Relaxed surfaces of Gd3FeO6 (Cmc21)

Miller indices refer to the conventional cell with roughly a = 9.0 Å, b = 11.3 Å, c = 5.5 Å. A slab's termination, or an adsorbate's site, needn't be the most stable one. Unless it was free, the lattice is the bulk crystal's, which may come from another functional.

A (021) slab with O2H added as an adsorbate (4 Fe, 12 Gd, 1 H and 26 O atoms, net moment 37 μB), relaxed in r2SCAN+U with the first 12 atoms held:
43
Lattice="8.9739 0 0 -4.4869 7.8711 0 0 0 23.2553" pbc="T T F"
O 4.479 7.026 6.579
Fe -0.019 0.886 7.032
O 4.466 4.543 7.953
O 1.433 1.004 8.126
O 7.501 0.991 8.13
O -1.532 4.609 8.125
O 1.503 4.612 8.124
Gd -2.834 6.297 8.134
Gd 2.835 6.284 8.126
O 4.471 1.257 8.42
Gd 2.821 2.885 8.544
Gd 6.14 2.881 8.552
O 4.494 6.643 9.729
Gd 0.005 4.707 9.77
Fe 4.538 0.091 9.866
O -1.408 6.739 9.905
O 1.458 6.7 10.001
Gd -0.016 1.135 10.265
O -1.47 2.899 10.29
O 1.469 2.907 10.307
O 4.464 3.215 10.413
Fe 4.422 5.074 10.802
O 4.475 0.635 11.744
O 7.551 0.722 12.042
O 1.399 0.769 12.041
O 5.838 5.061 12.033
Gd 6.173 2.58 12.125
O 3.064 5.028 12.117
Gd 2.839 2.594 12.164
O -0.09 5.18 12.16
Gd -1.773 6.837 12.242
Gd 1.766 6.826 12.496
O 4.533 3.031 13.553
Fe 0.092 4.112 13.621
O -1.213 2.949 13.738
Gd 0.054 0.795 13.808
O 1.366 2.96 13.968
Gd 4.569 5.206 13.984
O -2.88 6.86 14.215
O 3.228 6.932 14.179
O -0.188 6.794 14.389
O 0.549 5.59 14.719
H -1.135 6.685 14.718

A (021) slab (4 Fe, 12 Gd and 24 O atoms, net moment 36 μB), relaxed in r2SCAN+U with the first 12 atoms held:
40
Lattice="8.9739 0 0 -4.4869 7.8711 0 0 0 23.2553" pbc="T T F"
O 4.479 7.026 6.579
Fe -0.019 0.886 7.032
O 4.466 4.543 7.953
O 1.433 1.004 8.126
O 7.501 0.991 8.13
O -1.532 4.609 8.125
O 1.503 4.612 8.124
Gd -2.834 6.297 8.134
Gd 2.835 6.284 8.126
O 4.471 1.257 8.42
Gd 2.821 2.885 8.544
Gd 6.14 2.881 8.552
O 4.489 6.635 9.722
Gd -0.002 4.715 9.753
Fe 4.488 0.102 9.874
O -1.422 6.71 9.93
O 1.422 6.709 9.941
Gd -0.004 1.156 10.249
O -1.458 2.942 10.305
O 1.456 2.939 10.3
O 4.485 3.176 10.377
Fe 4.474 5.029 10.758
O 4.47 0.603 11.764
O 1.384 0.752 11.996
O 7.578 0.753 11.992
O 3.087 5.001 12.03
O 5.863 5.008 12.021
Gd 2.826 2.556 12.163
Gd 6.171 2.578 12.178
Gd -1.831 6.823 12.301
Gd 1.823 6.83 12.301
O -0.005 5.414 12.535
O 4.495 3.016 13.548
Fe 0.019 3.972 13.686
Gd 0 0.766 13.791
O -1.361 2.838 13.9
O 1.394 2.838 13.899
Gd 4.473 5.189 13.95
O -3.068 6.867 14.141
O 3.055 6.875 14.145
